Relaxed crystal structures

K3Pd4F12 (P4/mmm), relaxed in r2SCAN:
{"group": "P4/mmm", "cell": {"a": 4.224, "c": 16.626}, "sites": [["K", "1c", 0.5, 0.5, 0], ["K", "2h", 0.5, 0.5, 0.2611], ["Pd", "2g", 0, 0, 0.1279], ["Pd", "2g", 0, 0, 0.3801], ["F", "1a", 0, 0, 0], ["F", "2g", 0, 0, 0.2569], ["F", "1b", 0, 0, 0.5], ["F", "4i", 0, 0.5, 0.1266], ["F", "4i", 0, 0.5, 0.3689]]}

K3Pd4F13 (I4/mmm), relaxed in r2SCAN:
{"group": "I4/mmm", "cell": {"a": 4.204, "c": 32.329}, "sites": [["K", "2b", 0.5, 0.5, 0], ["K", "4e", 0.5, 0.5, 0.1342], ["Pd", "4e", 0, 0, 0.0657], ["Pd", "4e", 0, 0, 0.1955], ["F", "2a", 0, 0, 0], ["F", "4e", 0, 0, 0.1329], ["F", "4e", 0, 0, 0.2529], ["F", "8g", 0, 0.5, 0.0647], ["F", "8g", 0, 0.5, 0.1876]]}

Rb3Pd4F12 (P4/mmm), relaxed in r2SCAN:
{"group": "P4/mmm", "cell": {"a": 4.252, "c": 16.758}, "sites": [["Rb", "1c", 0.5, 0.5, 0], ["Rb", "2h", 0.5, 0.5, 0.2587], ["Pd", "2g", 0, 0, 0.1283], ["Pd", "2g", 0, 0, 0.3813], ["F", "1a", 0, 0, 0], ["F", "2g", 0, 0, 0.258], ["F", "1b", 0, 0, 0.5], ["F", "4i", 0, 0.5, 0.1273], ["F", "4i", 0, 0.5, 0.3729]]}

Tl5Pd2F13 (I4/mmm), relaxed in r2SCAN:
{"group": "I4/mmm", "cell": {"a": 4.312, "c": 33.104}, "sites": [["Tl", "2b", 0.5, 0.5, 0], ["Tl", "4e", 0.5, 0.5, 0.126], ["Pd", "4e", 0, 0, 0.0646], ["Tl", "4e", 0, 0, 0.199], ["F", "2a", 0, 0, 0], ["F", "4e", 0, 0, 0.1308], ["F", "4e", 0, 0, 0.2605], ["F", "8g", 0, 0.5, 0.063], ["F", "8g", 0, 0.5, 0.1821]]}

Tl5Pd2F13 (Cmmm), relaxed in r2SCAN:
{"group": "Cmmm", "cell": {"a": 6.019, "b": 6.171, "c": 16.786}, "sites": [["Tl", "2a", 0, 0, 0], ["Tl", "4k", 0, 0, 0.2472], ["Tl", "4l", 0, 0.5, 0.3942], ["Pd", "4l", 0, 0.5, 0.1276], ["F", "2b", 0.5, 0, 0], ["F", "4h", 0.2852, 0, 0.5], ["F", "4l", 0, 0.5, 0.2578], ["F", "8m", 0.25, 0.25, 0.1243], ["F", "8m", 0.25, 0.25, 0.3595]]}

Rb3Pd4F12 (P4/mmm), relaxed in PBEsol:
{"group": "P4/mmm", "cell": {"a": 4.193, "c": 16.786}, "sites": [["Rb", "1c", 0.5, 0.5, 0], ["Rb", "2h", 0.5, 0.5, 0.2591], ["Pd", "2g", 0, 0, 0.1277], ["Pd", "2g", 0, 0, 0.3806], ["F", "1a", 0, 0, 0], ["F", "2g", 0, 0, 0.2552], ["F", "1b", 0, 0, 0.5], ["F", "4i", 0, 0.5, 0.1262], ["F", "4i", 0, 0.5, 0.372]]}
